Relaxed structures from a DFT study of a single Ir adatom on two layers of pseudomorphic Ru on Ir(111)

They can include metastable forms and reference structures, such as a clean host or a free molecule. Learned potentials proposed many of the starting structures, and made any amorphous part.

A clean slab (Ir48Ru32), relaxed in r2SCAN+rVV10 with the first 32 atoms held:
80
Lattice="10.8442 0 0 5.4221 9.3913 0 0 0 24.4" pbc="T T F"
Ir 1.355 0.783 2
Ir 4.067 0.783 2
Ir 6.778 0.783 2
Ir 9.489 0.783 2
Ir 2.711 3.13 2
Ir 5.422 3.13 2
Ir 8.133 3.13 2
Ir 10.844 3.13 2
Ir 4.067 5.478 2
Ir 6.778 5.478 2
Ir 9.489 5.478 2
Ir 12.2 5.478 2
Ir 5.422 7.826 2
Ir 8.133 7.826 2
Ir 10.844 7.826 2
Ir 13.555 7.826 2
Ir 2.711 1.565 4.214
Ir 5.422 1.565 4.214
Ir 8.133 1.565 4.214
Ir 10.844 1.565 4.214
Ir 4.067 3.913 4.214
Ir 6.778 3.913 4.214
Ir 9.489 3.913 4.214
Ir 12.2 3.913 4.214
Ir 5.422 6.261 4.214
Ir 8.133 6.261 4.214
Ir 10.844 6.261 4.214
Ir 13.555 6.261 4.214
Ir 6.778 8.609 4.214
Ir 9.489 8.609 4.214
Ir 12.2 8.609 4.214
Ir 14.911 8.609 4.214
Ir 0 0 6.433
Ir 2.711 0 6.433
Ir 5.422 0 6.433
Ir 8.133 0 6.433
Ir 1.355 2.348 6.433
Ir 4.067 2.348 6.433
Ir 6.778 2.348 6.433
Ir 9.489 2.348 6.433
Ir 2.711 4.696 6.433
Ir 5.422 4.696 6.433
Ir 8.133 4.696 6.433
Ir 10.844 4.696 6.433
Ir 4.067 7.043 6.433
Ir 6.778 7.043 6.433
Ir 9.489 7.043 6.433
Ir 12.2 7.043 6.433
Ru 1.355 0.783 8.641
Ru 4.067 0.783 8.641
Ru 6.778 0.783 8.641
Ru 9.489 0.783 8.641
Ru 2.711 3.13 8.641
Ru 5.422 3.13 8.641
Ru 8.133 3.13 8.641
Ru 10.844 3.13 8.641
Ru 4.067 5.478 8.641
Ru 6.778 5.478 8.641
Ru 9.489 5.478 8.641
Ru 12.2 5.478 8.641
Ru 5.422 7.826 8.641
Ru 8.133 7.826 8.641
Ru 10.844 7.826 8.641
Ru 13.555 7.826 8.641
Ru 2.711 1.565 10.695
Ru 5.422 1.565 10.695
Ru 8.133 1.565 10.695
Ru 10.844 1.565 10.695
Ru 4.067 3.913 10.695
Ru 6.778 3.913 10.695
Ru 9.489 3.913 10.695
Ru 12.2 3.913 10.695
Ru 5.422 6.261 10.695
Ru 8.133 6.261 10.695
Ru 10.844 6.261 10.695
Ru 13.555 6.261 10.695
Ru 6.778 8.609 10.695
Ru 9.489 8.609 10.695
Ru 12.2 8.609 10.695
Ru 14.911 8.609 10.695

A clean slab (Ir48Ru32), relaxed in PBEsol with the first 32 atoms held:
80
Lattice="10.834 0 0 5.417 9.3825 0 0 0 24.3771" pbc="T T F"
Ir 1.354 0.782 1.998
Ir 4.063 0.782 1.998
Ir 6.771 0.782 1.998
Ir 9.48 0.782 1.998
Ir 2.708 3.127 1.998
Ir 5.417 3.127 1.998
Ir 8.126 3.127 1.998
Ir 10.834 3.127 1.998
Ir 4.063 5.473 1.998
Ir 6.771 5.473 1.998
Ir 9.48 5.473 1.998
Ir 12.188 5.473 1.998
Ir 5.417 7.819 1.998
Ir 8.126 7.819 1.998
Ir 10.834 7.819 1.998
Ir 13.543 7.819 1.998
Ir 2.708 1.564 4.21
Ir 5.417 1.564 4.21
Ir 8.126 1.564 4.21
Ir 10.834 1.564 4.21
Ir 4.063 3.909 4.21
Ir 6.771 3.909 4.21
Ir 9.48 3.909 4.21
Ir 12.188 3.909 4.21
Ir 5.417 6.255 4.21
Ir 8.126 6.255 4.21
Ir 10.834 6.255 4.21
Ir 13.543 6.255 4.21
Ir 6.771 8.601 4.21
Ir 9.48 8.601 4.21
Ir 12.188 8.601 4.21
Ir 14.897 8.601 4.21
Ir 0 0 6.426
Ir 2.708 0 6.426
Ir 5.417 0 6.426
Ir 8.125 0 6.426
Ir 1.354 2.346 6.426
Ir 4.063 2.346 6.426
Ir 6.771 2.346 6.426
Ir 9.48 2.346 6.426
Ir 2.709 4.691 6.426
Ir 5.417 4.691 6.426
Ir 8.126 4.691 6.426
Ir 10.834 4.691 6.426
Ir 4.063 7.037 6.426
Ir 6.771 7.037 6.426
Ir 9.48 7.037 6.426
Ir 12.188 7.037 6.426
Ru 1.354 0.782 8.628
Ru 4.063 0.782 8.628
Ru 6.771 0.782 8.628
Ru 9.48 0.782 8.628
Ru 2.708 3.127 8.628
Ru 5.417 3.127 8.628
Ru 8.126 3.127 8.628
Ru 10.834 3.127 8.628
Ru 4.063 5.473 8.628
Ru 6.771 5.473 8.628
Ru 9.48 5.473 8.628
Ru 12.188 5.473 8.628
Ru 5.417 7.819 8.628
Ru 8.126 7.819 8.628
Ru 10.834 7.819 8.628
Ru 13.543 7.819 8.628
Ru 2.708 1.564 10.677
Ru 5.417 1.564 10.677
Ru 8.126 1.564 10.677
Ru 10.834 1.564 10.677
Ru 4.063 3.909 10.677
Ru 6.771 3.909 10.677
Ru 9.48 3.909 10.677
Ru 12.188 3.909 10.677
Ru 5.417 6.255 10.677
Ru 8.126 6.255 10.677
Ru 10.834 6.255 10.677
Ru 13.543 6.255 10.677
Ru 6.771 8.601 10.677
Ru 9.48 8.601 10.677
Ru 12.188 8.601 10.677
Ru 14.897 8.601 10.677

A clean slab (Ir48Ru32), relaxed in RPBE with the first 32 atoms held:
80
Lattice="10.9924 0 0 5.4962 9.5197 0 0 0 24.7336" pbc="T T F"
Ir 1.374 0.793 2.027
Ir 4.122 0.793 2.027
Ir 6.87 0.793 2.027
Ir 9.618 0.793 2.027
Ir 2.748 3.173 2.027
Ir 5.496 3.173 2.027
Ir 8.244 3.173 2.027
Ir 10.992 3.173 2.027
Ir 4.122 5.553 2.027
Ir 6.87 5.553 2.027
Ir 9.618 5.553 2.027
Ir 12.366 5.553 2.027
Ir 5.496 7.933 2.027
Ir 8.244 7.933 2.027
Ir 10.992 7.933 2.027
Ir 13.741 7.933 2.027
Ir 2.748 1.587 4.271
Ir 5.496 1.587 4.271
Ir 8.244 1.587 4.271
Ir 10.992 1.587 4.271
Ir 4.122 3.967 4.271
Ir 6.87 3.967 4.271
Ir 9.618 3.967 4.271
Ir 12.367 3.967 4.271
Ir 5.496 6.346 4.271
Ir 8.244 6.346 4.271
Ir 10.992 6.346 4.271
Ir 13.741 6.346 4.271
Ir 6.87 8.726 4.271
Ir 9.618 8.726 4.271
Ir 12.366 8.726 4.271
Ir 15.115 8.726 4.271
Ir 0 0 6.52
Ir 2.748 0 6.52
Ir 5.496 0 6.52
Ir 8.244 0 6.52
Ir 1.374 2.38 6.52
Ir 4.122 2.38 6.52
Ir 6.87 2.38 6.52
Ir 9.618 2.38 6.52
Ir 2.748 4.76 6.52
Ir 5.496 4.76 6.52
Ir 8.244 4.76 6.52
Ir 10.992 4.76 6.52
Ir 4.122 7.14 6.52
Ir 6.87 7.14 6.52
Ir 9.618 7.14 6.52
Ir 12.367 7.14 6.52
Ru 1.374 0.793 8.757
Ru 4.122 0.793 8.757
Ru 6.87 0.793 8.757
Ru 9.618 0.793 8.757
Ru 2.748 3.173 8.757
Ru 5.496 3.173 8.757
Ru 8.244 3.173 8.757
Ru 10.992 3.173 8.757
Ru 4.122 5.553 8.757
Ru 6.87 5.553 8.757
Ru 9.618 5.553 8.757
Ru 12.366 5.553 8.757
Ru 5.496 7.933 8.757
Ru 8.244 7.933 8.757
Ru 10.992 7.933 8.757
Ru 13.741 7.933 8.757
Ru 2.748 1.587 10.838
Ru 5.496 1.587 10.838
Ru 8.244 1.587 10.838
Ru 10.992 1.587 10.838
Ru 4.122 3.967 10.838
Ru 6.87 3.967 10.838
Ru 9.618 3.967 10.838
Ru 12.367 3.967 10.838
Ru 5.496 6.346 10.838
Ru 8.244 6.346 10.838
Ru 10.992 6.346 10.838
Ru 13.741 6.346 10.838
Ru 6.87 8.726 10.838
Ru 9.618 8.726 10.838
Ru 12.366 8.726 10.838
Ru 15.115 8.726 10.838
